Relaxed crystal structures

NbON (I41md), relaxed in r2SCAN:
{"group": "I4_1md", "cell": {"a": 3.917, "c": 10.298}, "sites": [["Nb", "4a", 0, 0, 0], ["N", "4a", 0, 0, 0.1868], ["O", "4a", 0, 0, 0.7676]]}
